Relaxed structures: Pm-3m ThTe(110) on P212121 Ag2SiO3(001)

3 cells of ThTe(110) on 2 of Ag2SiO3(001), with [1-11] along [010]; the film is strained by +4.9% and −3.5% in the plane and −0.6% along its normal. The learned potential PET-MAD placed the film on the substrate, for up to three pairs of terminations. DFT then relaxed up to 6 Å on each side of the interface, with the rest of the substrate held and the rest of the film rigid, and the same atoms of each slab alone.

The interface (40 Ag, 60 O, 20 Si, 15 Te and 15 Th atoms), relaxed in r2SCAN+rVV10:
150
Lattice="0 6.9975 0 -9.102 0 0 0 0 51.2" pbc="T T F"
Ag -6.873 3.841 6.805
Ag -2.322 3.841 6.805
O -8.245 5.483 6.79
O -3.694 5.483 6.79
Si -8.826 5.887 8.201
Si -4.275 5.887 8.201
Ag -9.076 2.423 8.261
Ag -4.525 2.423 8.261
O -4.995 0.311 8.413
O -0.444 0.311 8.413
O -5.392 4.683 8.594
O -0.841 4.683 8.594
O -7.694 5.716 9.449
O -3.143 5.716 9.449
O -7.236 3.052 9.469
O -2.685 3.052 9.469
Si -6.605 4.51 9.706
Si -2.054 4.51 9.706
Ag -6.361 0.867 10.085
Ag -1.81 0.867 10.085
O -5.914 4.656 11.172
O -1.363 4.656 11.172
Ag -9.041 2.832 11.268
Ag -4.49 2.832 11.268
Ag -4.591 6.362 11.734
Ag -0.04 6.362 11.734
O -7.722 1.079 11.902
O -3.171 1.079 11.902
Ag -7.273 4.428 12.844
Ag -2.722 4.428 12.844
Si -7.058 0.983 13.384
Si -2.507 0.983 13.384
O -5.926 2.179 13.502
O -1.375 2.179 13.502
O -6.412 6.538 13.652
O -1.861 6.538 13.652
O -8.688 3.958 14.375
O -4.137 3.958 14.375
O -8.202 1.32 14.525
O -3.651 1.32 14.525
Si -4.782 2.515 14.644
Si -0.231 2.515 14.644
Ag -4.997 6.069 15.183
Ag -0.446 6.069 15.183
O -5.479 2.427 16.113
O -0.928 2.427 16.113
Ag -6.925 4.162 16.216
Ag -2.374 4.162 16.216
Ag -6.728 0.663 16.788
Ag -2.177 0.663 16.788
O -8.174 5.926 16.891
O -3.623 5.926 16.891
Ag -8.656 2.57 17.821
Ag -4.105 2.57 17.821
Si -8.871 6.014 18.36
Si -4.32 6.014 18.36
O -5.451 4.819 18.478
O -0.9 4.819 18.478
O -4.965 0.459 18.629
O -0.414 0.459 18.629
O -7.241 3.039 19.351
O -2.69 3.039 19.351
O -7.727 5.678 19.502
O -3.176 5.678 19.502
Si -6.595 4.482 19.62
Si -2.044 4.482 19.62
Ag -6.38 0.929 20.159
Ag -1.829 0.929 20.159
O -5.899 4.57 21.089
O -1.348 4.57 21.089
Ag -9.004 2.836 21.192
Ag -4.453 2.836 21.192
Ag -4.649 6.334 21.764
Ag -0.098 6.334 21.764
O -7.754 1.071 21.867
O -3.203 1.071 21.867
Ag -7.273 4.428 22.797
Ag -2.722 4.428 22.797
Si -7.058 0.983 23.336
Si -2.507 0.983 23.336
O -5.926 2.179 23.455
O -1.375 2.179 23.455
O -6.412 6.538 23.605
O -1.861 6.538 23.605
O -8.688 3.958 24.328
O -4.137 3.958 24.328
O -8.202 1.32 24.478
O -3.651 1.32 24.478
Si -4.782 2.515 24.596
Si -0.231 2.515 24.596
Ag -4.997 6.069 25.136
Ag -0.446 6.069 25.136
O -0.905 2.41 26.068
O -5.474 2.494 26.072
Ag -2.434 4.053 26.122
Ag -6.943 4.155 26.168
Ag -6.617 0.756 26.716
O -7.973 6.044 26.743
Ag -2.13 0.582 26.855
O -3.749 5.771 26.872
Ag -4.134 2.334 27.881
Ag -8.61 2.474 27.919
O -0.646 4.827 28.123
Si -8.707 6.108 28.189
Si -4.291 5.879 28.39
O -0.387 0.441 28.582
O -4.99 0.272 28.754
O -5.311 4.615 28.844
O -2.321 2.954 28.899
Si -1.762 4.397 29.23
O -2.935 5.54 29.294
O -7.613 5.819 29.385
Si -6.609 4.624 29.814
O -7.474 3.233 29.887
O -0.971 4.477 30.667
Ag -2.647 1.845 30.826
Ag -0.337 0.61 31.017
Ag -5.248 0.945 30.959
O -6.348 4.819 31.43
Ag -3.228 6.157 31.471
Th -8.61 3.506 31.854
Th -5.521 5.438 33.439
Te -5.717 1.931 33.574
Te -8.565 6.374 33.552
Th -2.414 0.867 33.662
Te -2.481 4.105 33.658
Th -7.085 0.682 36.219
Th -4.037 3.036 36.248
Th -0.986 5.359 36.218
Te -4.037 6.561 36.249
Te -7.021 4.287 36.324
Te -0.994 1.832 36.389
Th -2.506 0.696 38.984
Te -5.54 1.862 38.984
Th -8.573 3.028 38.984
Te -2.506 4.194 38.984
Th -5.54 5.361 38.984
Te -8.573 6.527 38.984
Te -0.986 1.86 41.636
Te -7.054 4.192 41.636
Te -4.02 6.525 41.636
Th -7.053 0.699 41.718
Th -4.019 3.031 41.718
Th -0.985 5.364 41.718
Th -2.502 0.697 44.153
Th -8.57 3.029 44.153
Th -5.536 5.362 44.153
Te -5.535 1.869 44.497
Te -2.501 4.202 44.497
Te -8.569 6.535 44.497

The strained slab of Pm-3m ThTe(110) alone (15 Te and 15 Th atoms), relaxed in r2SCAN+rVV10:
30
Lattice="0 6.9975 0 -9.102 0 0 0 0 25.6" pbc="T T F"
Te -5.44 1.869 7.256
Te -2.406 4.201 7.256
Te -8.474 6.534 7.256
Th -2.406 0.705 7.54
Th -8.474 3.037 7.54
Th -5.44 5.37 7.54
Th -6.956 0.704 10.018
Th -3.922 3.036 10.018
Th -0.888 5.369 10.018
Te -0.888 1.87 10.097
Te -6.956 4.203 10.097
Te -3.922 6.535 10.097
Th -2.405 0.704 12.797
Te -5.439 1.87 12.797
Th -8.473 3.036 12.797
Te -2.405 4.203 12.797
Th -5.439 5.369 12.797
Te -8.473 6.535 12.797
Te -0.885 1.868 15.449
Te -6.953 4.201 15.449
Te -3.919 6.533 15.449
Th -6.952 0.707 15.531
Th -3.918 3.039 15.531
Th -0.884 5.372 15.531
Th -2.401 0.705 17.966
Th -8.469 3.038 17.966
Th -5.435 5.37 17.966
Te -5.434 1.878 18.31
Te -2.4 4.21 18.31
Te -8.468 6.543 18.31
